Relaxed structures from a DFT study of these cases:
- an O vacancy with added 2 H near the interface of amorphous Al2O3 on bixbyite In2O3(001)
- an O vacancy near the interface of amorphous Al2O3 on bixbyite In2O3(001)

They can include metastable forms and reference structures, such as a clean host or a free molecule. Learned potentials proposed many of the starting structures, and made any amorphous part.

A periodic cell (Al44H2In48O137, charge +3, net moment 1 μB), relaxed in r2SCAN:
231
Lattice="10.1571 0 0 0 10.1571 0 0 0 26.5713" pbc="T T T"
O 6.585 3.995 0.131
O 1.993 4.544 0.22
O 3.884 9.405 0.338
In 2.676 7.7 0.879
In 0.096 4.955 0.955
In 0.23 9.771 1.027
In 7.907 2.659 1.113
In 2.727 2.78 1.145
In 5.292 5.368 1.136
In 7.584 7.704 1.097
In 5.293 0.522 1.232
O 9.344 1.192 2.085
O 1.187 6.385 2.112
O 6.312 9.055 2.131
O 4.215 3.993 2.231
O 3.99 6.749 2.3
O 9.069 8.606 2.439
O 1.723 9.106 2.415
O 3.68 1.302 2.544
O 8.8 4.109 2.46
O 6.758 6.277 2.482
O 6.521 1.694 2.634
O 1.438 3.551 2.659
In 2.653 5.196 3.23
In 7.858 0.084 3.256
In 10.01 2.643 3.613
In 0.476 7.716 3.584
In 5.507 7.696 3.593
In 4.926 2.644 3.717
In 2.653 0.128 3.933
In 7.807 5.197 3.976
O 8.758 1.235 4.845
O 1.351 1.673 4.846
O 6.455 3.654 4.803
O 1.722 6.277 4.839
O 9.12 6.777 4.781
O 4.048 8.7 4.785
O 6.853 9.153 4.818
O 3.671 4.126 4.927
O 9.236 4.007 5.229
O 6.326 6.429 5.224
O 1.272 9.076 5.221
O 4.085 1.313 5.309
In 2.665 7.677 6.089
In 7.784 7.749 6.147
In 5.359 9.997 6.054
In 0.131 0.47 6.18
In 2.664 2.724 6.178
In 7.83 2.686 6.151
In 5.247 4.872 6.165
In 0.151 5.56 6.181
H 3.006 10.057 7
O 6.403 1.359 7.149
O 1.277 4.049 7.227
O 4.093 6.413 7.164
O 9.149 9.116 7.18
O 6.841 4.166 7.51
O 8.747 6.369 7.548
O 3.512 9.367 7.483
O 1.733 1.246 7.591
O 9.122 1.726 7.65
O 1.354 6.836 7.624
O 6.342 8.77 7.588
O 4.001 3.623 7.785
In 7.764 0.165 8.409
In 2.651 5.284 8.445
In 5.005 7.612 8.626
In 5.755 2.755 8.691
In 9.948 7.789 8.735
In 0.468 2.734 8.751
H 3.546 2.55 9.014
In 7.817 5.255 9.088
In 2.522 0.187 9.225
O 3.833 1.895 9.723
O 6.69 1.275 9.944
O 9.107 3.673 9.89
O 3.654 6.598 9.93
O 6.458 6.809 9.857
O 1.361 8.745 9.919
O 8.741 9.229 9.944
O 1.716 4.182 10.012
O 6.371 4.085 10.291
O 9.217 6.463 10.332
O 1.189 1.415 10.4
In 7.774 2.748 11.318
In 5.261 5.622 11.328
In 7.748 7.795 11.322
In 5.201 0.582 11.412
In 2.589 2.748 11.446
In 0.101 4.907 11.351
In 2.566 7.766 11.399
In 0.067 10.029 11.376
O 4.103 4.075 12.169
O 6.221 9.126 12.185
O 9.129 1.402 12.396
O 1.184 6.457 12.409
O 6.396 1.851 12.633
O 6.782 6.394 12.635
O 1.687 9.249 12.629
O 8.711 4.157 12.668
O 4 6.886 12.678
O 9.066 8.784 12.68
O 3.612 1.34 12.759
O 1.299 3.712 12.799
In 7.638 0.153 13.475
In 2.691 5.303 13.469
In 4.921 2.783 13.895
In 0.369 7.767 13.906
In 9.935 2.775 13.985
In 5.457 7.738 14
In 7.842 5.335 14.217
In 2.497 0.134 14.322
O 3.779 4.235 14.834
O 8.888 6.997 14.927
O 6.951 8.95 14.867
O 4.125 9.104 14.963
O 5.799 1.25 15.149
O 1.047 1.542 15.114
O 6.696 3.588 15.094
O 8.65 1.157 15.2
O 6.032 6.119 15.276
O 2.158 6.364 15.29
O 1.001 9.105 15.341
O 9.321 4.205 15.39
Al 7.226 2.022 15.809
Al 7.984 8.118 15.974
Al 4.75 0.189 16.07
Al 10.097 0.244 16.117
O 3.321 1.219 16.247
Al 6.041 4.73 16.325
Al 3.11 4.904 16.352
O 1.604 3.934 16.464
Al 1.894 2.147 16.782
Al 0.031 4.766 16.812
Al 1.762 7.186 16.833
O 9.11 9.097 16.938
O 4.639 4.055 17.159
O 0.161 6.492 17.271
O 7.031 7.6 17.341
O 7.497 4.866 17.407
O 5.634 9.961 17.506
O 0.604 1.12 17.56
O 7.298 2.095 17.552
O 3.033 6.149 17.666
O 1.458 8.54 17.961
O 9.784 3.947 18.415
Al 7.487 6.307 18.416
Al 9.84 8.152 18.354
O 2.422 2.824 18.523
Al 8.021 3.453 18.483
Al 5.867 8.402 18.487
Al 4.152 3.212 18.638
Al 6.509 0.852 18.712
O 4.176 8.186 18.92
O 5.964 6.496 19.248
Al 0.733 0.727 19.309
Al 2.582 8.756 19.301
O 4.986 1.79 19.373
Al 3.797 6.397 19.361
O 8.79 6.98 19.433
Al 1.107 3.59 19.514
O 6.831 9.417 19.56
O 9.746 9.523 19.624
O 6.888 3.919 19.718
O 4.219 4.569 19.738
O 2.429 0.279 19.77
O 7.703 1.467 19.995
O 2.184 7.253 20.114
O 0.288 2.181 20.242
Al 5.915 5.281 20.626
O 1.838 4.721 20.659
Al 8.221 9.871 20.659
Al 3.947 0.996 20.785
Al 6.521 2.564 20.935
O 4.391 6.354 21.205
Al 8.515 6.829 21.25
O 3.108 2.419 21.544
Al 3.647 4.203 21.53
Al 1.558 6.316 21.459
O 5.576 1.202 21.73
Al 9.357 2.289 21.693
O 7.273 5.717 21.698
O 5.461 3.922 21.806
O 7.862 8.41 21.791
O 3.741 9.479 21.765
O 9.155 0.545 22.037
O 10.009 6.166 21.961
O 7.818 2.987 22.085
Al 4.015 7.726 22.229
O 0.256 3.393 22.623
O 2.373 7.292 22.753
O 1.48 0.93 22.96
Al 1.936 2.793 22.96
Al 6.927 4.217 23.088
O 2.85 4.45 23.115
Al 2.931 10.134 23.189
Al 6.938 8.301 23.349
Al 10.156 0.031 23.398
Al 9.96 4.981 23.381
Al 5.726 1.166 23.48
O 5.221 7.75 23.532
O 0.124 8.522 23.926
O 6.894 10.011 23.996
O 4.099 0.901 24.117
O 8.431 4.676 24.133
O 6.185 2.706 24.164
O 6.107 5.371 24.16
O 7.956 7.36 24.412
O 0.892 5.834 24.515
Al 1.758 7.623 24.471
O 2.527 9.269 24.618
O 1.746 2.988 24.735
O 9.495 0.995 24.792
Al 4.871 6.382 24.894
Al 2.45 4.777 25.042
Al 7.5 5.777 25.235
Al 7.924 0.32 25.382
O 3.159 6.762 25.352
Al 9.457 7.746 25.369
Al 0.48 2.155 25.601
Al 5.355 3.214 25.624
O 4.242 4.598 25.613
Al 3.236 0.399 25.734
O 6.068 6.747 26.279
O 0.888 8.026 26.305
O 8.617 9.109 26.304
O 4.26 1.942 26.438
O 6.953 1.144 26.534
O 8.811 6.309 26.508
O 1.603 1.066 26.562
O 9.619 3.165 26.559

A periodic cell (Al44H2In48O137, charge +3, net moment 1 μB), relaxed in r2SCAN:
231
Lattice="10.1571 0 0 0 10.1571 0 0 0 26.5713" pbc="T T T"
O 6.515 4.036 0.115
O 1.985 4.559 0.266
O 3.885 9.482 0.346
In 2.693 7.77 0.894
In 0.083 4.993 0.998
In 0.226 9.83 1.003
In 7.896 2.706 1.072
In 7.584 7.76 1.088
In 5.307 0.584 1.213
In 2.711 2.797 1.181
In 5.322 5.43 1.19
O 9.339 1.241 2.067
O 1.19 6.431 2.123
O 6.308 9.102 2.12
O 4.207 4.044 2.221
O 3.996 6.799 2.317
O 9.07 8.657 2.431
O 1.717 9.161 2.397
O 3.682 1.349 2.536
O 8.766 4.139 2.453
O 6.775 6.334 2.498
O 6.521 1.749 2.616
O 1.415 3.602 2.682
In 7.852 0.128 3.241
In 2.65 5.243 3.24
In 9.981 2.675 3.616
In 5.516 7.744 3.603
In 0.467 7.765 3.581
In 4.928 2.693 3.711
In 2.658 0.156 3.916
In 7.784 5.218 3.991
O 8.73 1.27 4.842
O 1.339 1.687 4.816
O 6.438 3.685 4.817
O 9.104 6.808 4.77
O 4.045 8.729 4.776
O 6.856 9.176 4.804
O 3.665 4.183 4.919
O 1.718 6.317 4.854
O 9.197 4.03 5.229
O 6.304 6.452 5.243
O 1.271 9.102 5.204
O 4.089 1.34 5.274
In 5.366 10.027 6.043
In 2.664 2.733 6.137
In 2.669 7.718 6.099
In 0.116 0.489 6.154
In 7.789 2.707 6.184
In 5.243 4.898 6.211
In 0.12 5.588 6.157
In 7.778 7.772 6.154
H 2.994 10.141 6.897
O 6.363 1.369 7.174
O 1.226 4.037 7.165
O 9.179 9.119 7.18
O 4.101 6.507 7.282
O 3.491 9.453 7.391
O 8.723 6.369 7.55
O 1.715 1.284 7.552
O 9.119 1.732 7.625
O 6.787 4.122 7.559
O 1.344 6.831 7.614
O 6.388 8.796 7.568
O 4.008 3.654 7.679
In 2.627 5.211 8.284
In 7.784 0.187 8.401
In 0.469 2.726 8.729
In 5.577 2.688 8.748
In 5.003 7.777 8.705
In 9.954 7.775 8.739
In 7.776 5.228 9.075
In 2.538 0.225 9.151
O 6.796 1.295 9.945
O 9.123 3.678 9.866
O 6.368 6.784 9.893
O 1.461 8.731 9.907
O 8.777 9.21 9.934
O 4.004 1.524 9.957
O 1.748 4.142 9.985
O 3.442 6.124 10.145
O 6.362 4.041 10.303
O 9.187 6.446 10.323
O 1.185 1.389 10.363
H 2.932 5.367 10.528
In 7.806 2.724 11.299
In 0.101 4.873 11.329
In 7.743 7.8 11.31
In 5.262 0.648 11.422
In 2.645 2.644 11.405
In 5.342 5.539 11.412
In 2.583 7.773 11.436
In 0.083 10.017 11.37
O 4.095 4.027 12.166
O 6.213 9.145 12.161
O 9.152 1.379 12.395
O 1.194 6.427 12.383
O 8.724 4.138 12.65
O 6.821 6.402 12.65
O 6.436 1.872 12.68
O 1.319 3.649 12.743
O 4.027 6.874 12.667
O 9.076 8.771 12.672
O 1.676 9.229 12.659
O 3.631 1.294 12.843
In 2.683 5.248 13.448
In 7.65 0.142 13.488
In 0.367 7.733 13.896
In 4.909 2.72 13.963
In 9.968 2.733 13.97
In 5.476 7.719 14.015
In 7.857 5.297 14.215
In 2.541 0.079 14.346
O 3.769 4.212 14.823
O 8.885 6.979 14.904
O 6.974 8.923 14.868
O 4.146 9.041 15.008
O 1.053 1.444 15.092
O 6.697 3.557 15.12
O 8.673 1.127 15.207
O 5.828 1.191 15.191
O 6.05 6.093 15.256
O 2.153 6.324 15.25
O 9.329 4.172 15.352
O 1.079 8.965 15.426
Al 7.249 1.993 15.823
Al 7.997 8.087 15.991
Al 4.776 0.127 16.115
Al 10.13 0.191 16.127
O 3.351 1.188 16.221
Al 6.054 4.73 16.332
Al 3.07 4.899 16.331
O 1.587 3.88 16.409
Al 1.704 7.248 16.746
Al 1.919 2.109 16.757
Al 0.036 4.759 16.766
O 9.132 9.072 16.944
O 4.629 4.069 17.125
O 0.121 6.493 17.202
O 7.501 4.859 17.414
O 7.049 7.572 17.358
O 0.642 1.085 17.547
O 7.297 2.056 17.567
O 5.588 9.882 17.586
O 2.871 6.099 17.661
O 1.476 8.502 18.02
O 9.779 3.921 18.349
Al 7.605 6.309 18.428
Al 9.875 8.147 18.393
O 2.458 2.795 18.466
Al 8.019 3.434 18.469
Al 4.182 3.198 18.595
Al 5.862 8.283 18.6
Al 6.511 0.804 18.735
O 4.145 7.997 18.978
Al 0.767 0.714 19.299
O 5.009 1.796 19.372
Al 1.114 3.589 19.4
Al 3.406 6.236 19.427
O 6.21 6.587 19.406
Al 2.604 8.72 19.369
O 8.915 6.956 19.457
O 6.832 9.399 19.605
O 9.756 9.541 19.62
O 6.926 3.915 19.73
O 4.3 4.57 19.67
O 2.468 0.275 19.762
O 7.726 1.458 20.018
O 0.319 2.195 20.198
O 1.908 4.854 20.321
O 2.107 7.313 20.289
Al 5.955 5.316 20.617
Al 8.246 9.842 20.669
Al 3.95 1.015 20.78
Al 6.513 2.57 20.93
O 4.305 6.277 21.218
Al 8.584 6.789 21.27
Al 3.702 4.247 21.445
O 3.119 2.481 21.52
Al 9.305 2.279 21.606
Al 1.672 6.176 21.649
O 5.561 1.223 21.728
O 7.323 5.685 21.746
O 5.465 3.947 21.802
O 7.916 8.378 21.8
O 3.753 9.5 21.767
O 9.18 0.544 22.022
O 10.067 6.118 22.012
O 7.79 2.959 22.104
Al 4.01 7.731 22.199
O 0.188 3.396 22.544
Al 1.868 2.857 22.843
O 2.549 4.681 22.766
O 1.506 0.977 22.946
O 2.414 7.362 22.854
Al 6.953 4.238 23.084
Al 2.946 10.155 23.197
Al 6.961 8.296 23.337
Al 0.023 0.072 23.393
Al 9.964 4.963 23.411
Al 5.747 1.185 23.473
O 5.236 7.745 23.495
O 0.127 8.567 23.944
O 6.915 10.021 23.976
O 4.124 0.923 24.118
O 6.189 2.726 24.162
O 8.443 4.665 24.176
O 6.126 5.385 24.172
O 7.962 7.367 24.428
Al 1.767 7.712 24.52
O 1.717 3.136 24.63
O 0.859 5.883 24.576
O 2.505 9.357 24.656
O 9.515 1.049 24.782
Al 4.853 6.39 24.872
Al 2.361 4.876 25.125
Al 7.501 5.788 25.249
Al 7.943 0.352 25.357
O 4.147 4.615 25.383
O 3.152 6.829 25.43
Al 9.464 7.763 25.37
Al 0.493 2.244 25.555
Al 5.301 3.282 25.563
Al 3.25 0.476 25.733
O 6.038 6.763 26.282
O 0.886 8.077 26.324
O 8.623 9.143 26.29
O 4.25 2.015 26.428
O 1.614 1.169 26.53
O 6.975 1.167 26.521
O 9.625 3.226 26.544
O 8.799 6.339 26.534

A periodic cell (Al44H2In48O137, charge +3, net moment 1 μB), relaxed in r2SCAN:
231
Lattice="10.1571 0 0 0 10.1571 0 0 0 26.5713" pbc="T T T"
O 6.515 4.047 0.111
O 1.985 4.569 0.268
O 3.883 9.484 0.344
In 2.694 7.775 0.903
In 0.088 4.996 1.014
In 0.224 9.834 1.018
In 7.893 2.71 1.067
In 7.587 7.764 1.099
In 5.303 0.587 1.209
In 2.709 2.808 1.188
In 5.322 5.438 1.199
O 9.326 1.244 2.066
O 1.194 6.437 2.148
O 6.302 9.106 2.119
O 4.203 4.053 2.223
O 3.993 6.809 2.332
O 8.759 4.144 2.448
O 9.068 8.665 2.45
O 1.722 9.169 2.406
O 3.674 1.35 2.529
O 6.77 6.345 2.503
O 6.519 1.757 2.604
O 1.404 3.625 2.681
In 7.832 0.133 3.251
In 2.65 5.256 3.268
In 9.975 2.676 3.605
In 0.481 7.781 3.598
In 5.505 7.763 3.616
In 4.925 2.684 3.702
In 2.669 0.16 3.935
In 7.779 5.22 3.986
O 8.731 1.267 4.841
O 1.337 1.693 4.789
O 6.436 3.682 4.805
O 9.112 6.807 4.761
O 4.026 8.731 4.808
O 6.799 9.209 4.813
O 3.655 4.168 4.904
O 1.734 6.347 4.913
O 9.189 4.026 5.22
O 6.304 6.454 5.235
O 1.267 9.108 5.215
O 4.101 1.342 5.262
In 0.132 0.504 6.146
In 2.668 2.713 6.121
In 0.126 5.578 6.137
In 7.778 7.8 6.1
In 5.281 10.003 6.133
In 7.775 2.695 6.168
In 5.236 4.88 6.186
In 2.67 7.786 6.172
O 6.349 1.362 7.181
O 1.221 4.059 7.16
O 4.095 6.414 7.244
O 9.193 9.126 7.156
O 1.691 1.332 7.52
O 6.781 4.115 7.549
O 8.71 6.337 7.511
O 9.111 1.743 7.615
O 6.5 8.773 7.574
O 4.005 3.611 7.663
O 1.375 6.886 7.737
O 3.718 9.184 7.67
In 2.651 5.168 8.283
In 7.793 0.205 8.389
In 5.02 7.756 8.581
In 0.462 2.726 8.723
In 5.585 2.689 8.743
In 9.81 7.752 8.693
In 2.67 0.295 8.987
H 1.947 7.946 8.989
In 7.753 5.221 9.063
O 1.677 8.593 9.693
O 4.024 1.61 9.948
O 9.124 3.688 9.87
O 6.322 6.828 9.881
O 8.838 9.236 9.932
O 6.812 1.292 9.952
O 1.74 4.138 9.979
O 3.448 6.172 10.142
O 1.232 1.305 10.304
O 6.357 4.066 10.296
O 9.137 6.459 10.317
H 2.906 5.45 10.538
In 7.779 2.753 11.302
In 0.101 4.907 11.32
In 7.712 7.825 11.313
In 5.227 0.626 11.399
In 2.64 2.651 11.384
In 5.327 5.553 11.408
In 0.024 10.113 11.396
In 2.704 7.859 11.503
O 4.083 4.041 12.164
O 6.208 9.153 12.179
O 9.121 1.437 12.417
O 1.222 6.479 12.367
O 8.718 4.175 12.642
O 6.812 6.412 12.647
O 1.637 9.292 12.563
O 6.401 1.875 12.657
O 1.306 3.672 12.72
O 4.044 6.844 12.725
O 9.038 8.818 12.663
O 3.605 1.311 12.836
In 7.598 0.168 13.507
In 2.671 5.253 13.459
In 4.896 2.724 13.947
In 0.332 7.769 13.855
In 9.96 2.774 13.968
In 5.473 7.72 14.046
In 7.841 5.31 14.213
In 2.511 0.123 14.325
O 3.737 4.181 14.825
O 8.883 6.988 14.893
O 6.965 8.925 14.887
O 4.121 9.065 14.975
O 1.045 1.512 15.095
O 6.686 3.558 15.116
O 8.656 1.141 15.207
O 5.822 1.188 15.178
O 6.042 6.086 15.271
O 2.194 6.325 15.293
O 1.006 9.07 15.309
O 9.305 4.183 15.357
Al 7.232 2 15.824
Al 8.005 8.091 15.994
Al 4.758 0.129 16.104
Al 10.104 0.222 16.104
O 3.339 1.195 16.217
Al 6.061 4.722 16.346
Al 3.076 4.871 16.341
O 1.57 3.887 16.423
Al 1.907 2.115 16.753
Al 0.009 4.737 16.78
Al 1.718 7.144 16.82
O 9.139 9.078 16.94
O 4.633 4.055 17.13
O 0.104 6.468 17.211
O 7.507 4.847 17.426
O 7.061 7.565 17.359
O 0.635 1.084 17.542
O 7.277 2.054 17.566
O 5.576 9.873 17.574
O 2.869 6.035 17.709
O 1.482 8.476 17.988
O 9.77 3.904 18.364
Al 7.614 6.303 18.434
Al 9.87 8.161 18.386
O 2.453 2.793 18.469
Al 8.011 3.413 18.488
Al 4.179 3.191 18.603
Al 5.861 8.274 18.595
Al 6.497 0.798 18.73
O 4.143 7.98 18.966
Al 0.77 0.721 19.296
O 4.998 1.782 19.371
Al 1.115 3.59 19.408
O 6.212 6.579 19.404
Al 2.604 8.71 19.352
Al 3.408 6.219 19.458
O 8.919 6.964 19.459
O 6.83 9.396 19.597
O 9.762 9.544 19.615
O 6.917 3.909 19.739
O 4.304 4.555 19.688
O 2.467 0.263 19.751
O 7.722 1.46 20.006
O 0.326 2.193 20.208
O 1.909 4.856 20.329
O 2.105 7.314 20.29
Al 5.959 5.312 20.622
Al 8.245 9.843 20.665
Al 3.951 1.006 20.783
Al 6.519 2.566 20.939
O 4.308 6.28 21.221
Al 8.587 6.793 21.272
O 3.122 2.473 21.526
Al 3.71 4.234 21.461
Al 9.316 2.28 21.619
O 5.565 1.22 21.731
O 7.328 5.684 21.746
Al 1.672 6.177 21.657
O 5.471 3.945 21.816
O 7.915 8.38 21.799
O 3.752 9.502 21.769
O 9.18 0.543 22.021
O 10.067 6.121 22.016
O 7.797 2.957 22.108
Al 4.011 7.734 22.205
O 0.192 3.401 22.55
O 2.555 4.677 22.771
O 1.501 0.979 22.947
Al 1.87 2.857 22.852
O 2.416 7.363 22.858
Al 6.956 4.236 23.092
Al 2.944 0.002 23.199
Al 6.963 8.296 23.341
Al 0.021 0.071 23.397
Al 9.963 4.968 23.418
Al 5.747 1.184 23.479
O 5.237 7.748 23.497
O 0.125 8.567 23.95
O 6.917 10.021 23.978
O 4.122 0.926 24.119
O 6.189 2.727 24.164
O 8.443 4.665 24.182
O 6.128 5.39 24.173
O 7.963 7.368 24.434
Al 1.767 7.714 24.527
O 1.717 3.135 24.636
O 0.863 5.886 24.576
O 2.5 9.362 24.658
O 9.513 1.052 24.782
Al 4.853 6.391 24.878
Al 2.361 4.878 25.128
Al 7.499 5.788 25.26
Al 7.943 0.353 25.361
O 4.145 4.618 25.377
O 3.154 6.834 25.435
Al 9.463 7.765 25.38
Al 0.491 2.245 25.561
Al 5.299 3.287 25.565
Al 3.244 0.481 25.737
O 6.037 6.766 26.287
O 0.886 8.078 26.333
O 8.624 9.146 26.298
O 4.245 2.022 26.427
O 1.61 1.172 26.536
O 6.969 1.173 26.514
O 9.626 3.232 26.548
O 8.801 6.342 26.543

A periodic cell (Al44H2In48O137, charge +3, net moment 1 μB), relaxed in r2SCAN:
231
Lattice="10.1571 0 0 0 10.1571 0 0 0 26.5713" pbc="T T T"
O 6.522 4.048 0.11
O 1.989 4.563 0.271
O 3.887 9.482 0.348
In 2.695 7.777 0.918
In 0.095 4.991 1.028
In 0.228 9.835 1.034
In 7.895 2.708 1.078
In 7.597 7.764 1.111
In 5.306 0.585 1.22
In 2.716 2.806 1.198
In 5.339 5.439 1.215
O 9.327 1.246 2.073
O 1.2 6.445 2.143
O 6.31 9.106 2.125
O 4.212 4.049 2.219
O 4.003 6.809 2.335
O 1.726 9.175 2.417
O 3.677 1.349 2.538
O 8.761 4.146 2.456
O 6.783 6.349 2.509
O 9.073 8.667 2.458
O 6.52 1.756 2.608
O 1.401 3.632 2.674
In 7.831 0.133 3.267
In 2.656 5.259 3.266
In 9.982 2.681 3.614
In 0.486 7.782 3.61
In 5.508 7.77 3.626
In 4.926 2.681 3.715
In 2.668 0.173 3.957
In 7.794 5.228 4.001
O 8.737 1.272 4.844
O 1.342 1.714 4.803
O 6.444 3.685 4.805
O 9.119 6.814 4.778
O 4.023 8.743 4.803
O 6.791 9.217 4.832
O 3.659 4.163 4.885
O 1.736 6.358 4.896
O 9.21 4.03 5.233
O 6.315 6.454 5.225
O 1.267 9.118 5.226
O 4.097 1.354 5.288
In 2.669 2.754 6.145
In 7.763 7.797 6.115
In 0.134 0.515 6.153
In 7.782 2.697 6.166
In 5.227 4.89 6.172
In 0.158 5.583 6.152
In 2.679 7.784 6.17
In 5.259 9.992 6.165
O 9.17 9.14 7.149
O 6.351 1.363 7.183
O 1.269 4.111 7.206
O 4.088 6.413 7.171
O 1.687 1.353 7.518
O 6.797 4.127 7.533
O 8.727 6.339 7.51
O 9.106 1.746 7.627
O 6.466 8.752 7.608
O 4.012 3.666 7.675
O 1.386 6.906 7.734
O 3.718 9.187 7.688
In 7.773 0.195 8.386
In 2.699 5.243 8.426
In 4.981 7.677 8.608
In 5.594 2.724 8.707
In 0.47 2.754 8.705
In 9.821 7.77 8.664
H 1.929 8.009 8.947
In 2.672 0.318 8.977
In 7.779 5.212 9.049
O 1.617 8.643 9.649
O 6.458 6.806 9.845
O 3.99 1.717 9.894
O 9.119 3.679 9.876
O 8.829 9.229 9.936
O 6.799 1.305 9.951
O 1.726 4.152 9.987
O 3.667 6.54 9.978
O 1.232 1.334 10.309
O 6.349 4.06 10.3
O 9.236 6.449 10.308
In 5.169 0.735 11.318
In 7.772 2.756 11.295
In 0.13 4.886 11.309
In 5.26 5.598 11.307
In 7.799 7.718 11.285
In 2.637 2.715 11.354
In 2.608 7.768 11.41
In 0.015 10.135 11.363
H 5.362 8.409 11.934
O 6.069 9.074 11.867
O 4.111 4.061 12.18
O 9.121 1.445 12.433
O 1.198 6.459 12.41
O 1.605 9.254 12.523
O 8.711 4.179 12.634
O 6.412 1.778 12.662
O 1.318 3.681 12.739
O 6.741 6.436 12.66
O 4.039 6.926 12.718
O 8.963 8.853 12.65
O 3.593 1.326 12.819
In 7.619 0.181 13.542
In 2.691 5.258 13.455
In 0.3 7.8 13.824
In 4.893 2.71 13.944
In 9.968 2.793 13.96
In 7.821 5.307 14.188
In 2.483 0.127 14.282
In 5.335 7.585 14.261
O 3.748 4.17 14.827
O 6.918 8.861 14.803
O 8.872 6.985 14.872
O 4.072 9.065 15.019
O 1.028 1.52 15.092
O 6.686 3.522 15.109
O 8.639 1.108 15.229
O 5.817 1.157 15.18
O 6.048 6.015 15.342
O 2.292 6.327 15.323
O 0.978 9.098 15.264
O 9.283 4.177 15.353
Al 7.221 1.974 15.836
Al 7.989 8.09 15.965
Al 4.722 0.143 16.123
Al 10.1 0.219 16.099
O 3.322 1.214 16.201
Al 3.088 4.845 16.348
O 1.561 3.885 16.411
Al 6.079 4.638 16.387
Al 1.889 2.117 16.748
Al 10.148 4.713 16.781
Al 1.738 7.089 16.851
O 9.128 9.064 16.918
O 4.631 4.004 17.142
O 0.107 6.443 17.191
O 7.052 7.56 17.338
O 7.522 4.816 17.444
O 0.627 1.072 17.54
O 7.257 2.048 17.572
O 5.568 9.863 17.57
O 2.873 5.986 17.741
O 1.481 8.452 17.976
O 9.77 3.882 18.369
Al 7.613 6.296 18.419
Al 9.864 8.159 18.371
O 2.435 2.785 18.469
Al 8.017 3.378 18.521
Al 4.16 3.168 18.624
Al 5.855 8.261 18.595
Al 6.481 0.788 18.736
O 4.136 7.968 18.956
Al 0.768 0.718 19.298
O 4.98 1.754 19.372
Al 1.111 3.587 19.419
O 6.21 6.564 19.388
O 8.917 6.961 19.443
Al 2.599 8.697 19.35
Al 3.403 6.199 19.48
O 6.828 9.386 19.592
O 9.757 9.54 19.6
O 2.46 0.25 19.748
O 6.906 3.894 19.747
O 4.302 4.534 19.704
O 7.716 1.459 19.994
O 0.323 2.186 20.215
O 1.905 4.856 20.33
O 2.104 7.308 20.296
Al 5.963 5.305 20.624
Al 8.246 9.837 20.664
Al 3.952 0.99 20.794
Al 6.525 2.56 20.955
O 4.316 6.279 21.218
Al 8.592 6.789 21.268
O 3.126 2.462 21.53
Al 3.723 4.217 21.476
Al 9.331 2.274 21.64
O 5.573 1.212 21.735
O 7.335 5.679 21.736
Al 1.675 6.17 21.668
O 5.48 3.94 21.828
O 7.917 8.375 21.795
O 3.752 9.498 21.771
O 9.184 0.535 22.018
O 10.069 6.117 22.016
O 7.808 2.952 22.113
Al 4.017 7.729 22.213
O 0.202 3.403 22.556
O 2.562 4.67 22.768
O 1.502 0.974 22.946
Al 1.877 2.852 22.863
O 2.422 7.357 22.863
Al 6.963 4.231 23.104
Al 2.944 10.154 23.205
Al 6.97 8.293 23.346
Al 0.022 0.065 23.402
Al 9.967 4.968 23.426
Al 5.751 1.178 23.488
O 5.244 7.747 23.498
O 0.13 8.562 23.951
O 6.924 10.018 23.98
O 4.123 0.925 24.119
O 6.194 2.724 24.167
O 8.447 4.662 24.186
O 6.137 5.394 24.171
O 7.971 7.365 24.435
Al 1.773 7.71 24.538
O 1.722 3.131 24.641
O 0.874 5.88 24.574
O 2.505 9.358 24.662
O 9.516 1.053 24.78
Al 4.858 6.382 24.887
Al 2.368 4.876 25.139
Al 7.503 5.787 25.269
Al 7.947 0.354 25.369
O 4.151 4.61 25.366
O 3.159 6.828 25.44
Al 9.467 7.767 25.388
Al 0.495 2.244 25.57
Al 5.304 3.281 25.573
Al 3.246 0.479 25.745
O 6.043 6.76 26.29
O 0.892 8.077 26.332
O 8.629 9.148 26.303
O 4.248 2.017 26.43
O 1.613 1.168 26.54
O 6.968 1.176 26.515
O 8.808 6.343 26.546
O 9.627 3.231 26.551
